Relaxed structures: CuSiAsTe

In CuSiAsTe, every Si atom was replaced by Ge or Sn. Each began in the structure of CuSiAsTe, and the atoms and the lattice relaxed within its symmetry.

CuSiAsTe (R3m), relaxed in LDA (VASP):
{"group": "R3m", "cell": {"a": 3.998, "c": 19.647}, "sites": [["As", "3a", 0, 0, 0.8737], ["Cu", "3a", 0, 0, 0.9914], ["Si", "3a", 0, 0, 0.4941], ["Te", "3a", 0, 0, 0.3666]]}

CuSiAsTe (R3m), relaxed in r2SCAN+SOC (our DFT code):
{"group": "R3m", "cell": {"a": 4.038, "c": 19.92}, "sites": [["As", "3a", 0, 0, 0.1269], ["Cu", "3a", 0, 0, 0.0093], ["Si", "3a", 0, 0, 0.506], ["Te", "3a", 0, 0, 0.6319]]}

CuSiAsTe (R3m), relaxed in TM (VASP):
{"group": "R3m", "cell": {"a": 3.999, "c": 19.817}, "sites": [["As", "3a", 0, 0, 0.873], ["Cu", "3a", 0, 0, 0.9908], ["Si", "3a", 0, 0, 0.494], ["Te", "3a", 0, 0, 0.3681]]}

CuSiAsTe (R3m), relaxed in HSE12+SOC (our DFT code):
{"group": "R3m", "cell": {"a": 4.015, "c": 20.099}, "sites": [["As", "3a", 0, 0, 0.1273], ["Cu", "3a", 0, 0, 0.0096], ["Si", "3a", 0, 0, 0.5073], ["Te", "3a", 0, 0, 0.6299]]}

CuGeAsTe (R3m), relaxed in LDA (VASP):
{"group": "R3m", "cell": {"a": 4.071, "c": 19.84}, "sites": [["As", "3a", 0, 0, 0.8762], ["Cu", "3a", 0, 0, 0.9928], ["Ge", "3a", 0, 0, 0.4943], ["Te", "3a", 0, 0, 0.3627]]}

CuGeAsTe (R3m), relaxed in r2SCAN+SOC (our DFT code):
{"group": "R3m", "cell": {"a": 4.115, "c": 20.111}, "sites": [["As", "3a", 0, 0, 0.8752], ["Cu", "3a", 0, 0, 0.9918], ["Ge", "3a", 0, 0, 0.4944], ["Te", "3a", 0, 0, 0.3644]]}

CuGeAsTe (R3m), relaxed in TM (VASP):
{"group": "R3m", "cell": {"a": 4.074, "c": 19.997}, "sites": [["As", "3a", 0, 0, 0.8755], ["Cu", "3a", 0, 0, 0.9927], ["Ge", "3a", 0, 0, 0.4935], ["Te", "3a", 0, 0, 0.3642]]}

CuGeAsTe (R3m), relaxed in HSE12+SOC (our DFT code):
{"group": "R3m", "cell": {"a": 4.1, "c": 20.203}, "sites": [["As", "3a", 0, 0, 0.1254], ["Cu", "3a", 0, 0, 0.0078], ["Ge", "3a", 0, 0, 0.507], ["Te", "3a", 0, 0, 0.6338]]}

CuSnAsTe (R3m), relaxed in PBEsol (our DFT code):
{"group": "R3m", "cell": {"a": 4.235, "c": 20.605}, "sites": [["As", "3a", 0, 0, 0.1194], ["Cu", "3a", 0, 0, 0.0047], ["Sn", "3a", 0, 0, 0.5071], ["Te", "3a", 0, 0, 0.6429]]}

CuSnAsTe (R3m), relaxed in LDA (VASP):
{"group": "R3m", "cell": {"a": 4.204, "c": 20.466}, "sites": [["As", "3a", 0, 0, 0.8809], ["Cu", "3a", 0, 0, 0.9953], ["Sn", "3a", 0, 0, 0.4928], ["Te", "3a", 0, 0, 0.3569]]}

CuSnAsTe (R3m), relaxed in r2SCAN+SOC (our DFT code):
{"group": "R3m", "cell": {"a": 4.256, "c": 20.79}, "sites": [["As", "3a", 0, 0, 0.1202], ["Cu", "3a", 0, 0, 0.0059], ["Sn", "3a", 0, 0, 0.5069], ["Te", "3a", 0, 0, 0.6412]]}

CuSnAsTe (R3m), relaxed in TM (VASP):
{"group": "R3m", "cell": {"a": 4.225, "c": 20.558}, "sites": [["As", "3a", 0, 0, 0.1198], ["Cu", "3a", 0, 0, 0.0046], ["Sn", "3a", 0, 0, 0.5073], ["Te", "3a", 0, 0, 0.6424]]}

CuSnAsTe (R3m), relaxed in HSE06 (our DFT code):
{"group": "R3m", "cell": {"a": 4.264, "c": 20.765}, "sites": [["As", "3a", 0, 0, 0.8787], ["Cu", "3a", 0, 0, 0.9952], ["Sn", "3a", 0, 0, 0.4922], ["Te", "3a", 0, 0, 0.3599]]}

CuSnAsTe (R3m), relaxed in HSE12+SOC (our DFT code):
{"group": "R3m", "cell": {"a": 4.254, "c": 20.772}, "sites": [["As", "3a", 0, 0, 0.8783], ["Cu", "3a", 0, 0, 0.995], ["Sn", "3a", 0, 0, 0.4921], ["Te", "3a", 0, 0, 0.3605]]}

CuGeAsTe (R3m), held on the lattice of CuSiAsTe, relaxed in r2SCAN (our DFT code):
{"group": "R3m", "cell": {"a": 4.038, "c": 19.912}, "sites": [["As", "3a", 0, 0, 0.8754], ["Cu", "3a", 0, 0, 0.9916], ["Ge", "3a", 0, 0, 0.4941], ["Te", "3a", 0, 0, 0.3648]]}

CuGeAsTe (R3m), held on the lattice of CuSiAsTe, relaxed in PBEsol (our DFT code):
{"group": "R3m", "cell": {"a": 4.022, "c": 19.776}, "sites": [["As", "3a", 0, 0, 0.8758], ["Cu", "3a", 0, 0, 0.9922], ["Ge", "3a", 0, 0, 0.4942], ["Te", "3a", 0, 0, 0.3637]]}

CuGeAsTe (R3m), held on the lattice of CuSiAsTe, relaxed in LDA (VASP):
{"group": "R3m", "cell": {"a": 3.998, "c": 19.648}, "sites": [["As", "3a", 0, 0, 0.8762], ["Cu", "3a", 0, 0, 0.9924], ["Ge", "3a", 0, 0, 0.4941], ["Te", "3a", 0, 0, 0.3632]]}

CuGeAsTe (R3m), held on the lattice of CuSiAsTe, relaxed in r2SCAN+SOC (our DFT code):
{"group": "R3m", "cell": {"a": 4.038, "c": 19.92}, "sites": [["As", "3a", 0, 0, 0.8754], ["Cu", "3a", 0, 0, 0.9915], ["Ge", "3a", 0, 0, 0.4942], ["Te", "3a", 0, 0, 0.3648]]}

CuGeAsTe (R3m), held on the lattice of CuSiAsTe, relaxed in TM (VASP):
{"group": "R3m", "cell": {"a": 3.998, "c": 19.816}, "sites": [["As", "3a", 0, 0, 0.1243], ["Cu", "3a", 0, 0, 0.0086], ["Ge", "3a", 0, 0, 0.5062], ["Te", "3a", 0, 0, 0.635]]}

CuGeAsTe (R3m), held on the lattice of CuSiAsTe, relaxed in HSE06 (our DFT code):
{"group": "R3m", "cell": {"a": 4.025, "c": 20.078}, "sites": [["As", "3a", 0, 0, 0.8751], ["Cu", "3a", 0, 0, 0.9914], ["Ge", "3a", 0, 0, 0.4931], ["Te", "3a", 0, 0, 0.3663]]}

CuGeAsTe (R3m), held on the lattice of CuSiAsTe, relaxed in HSE12+SOC (our DFT code):
{"group": "R3m", "cell": {"a": 4.015, "c": 20.1}, "sites": [["As", "3a", 0, 0, 0.1251], ["Cu", "3a", 0, 0, 0.0088], ["Ge", "3a", 0, 0, 0.507], ["Te", "3a", 0, 0, 0.6332]]}
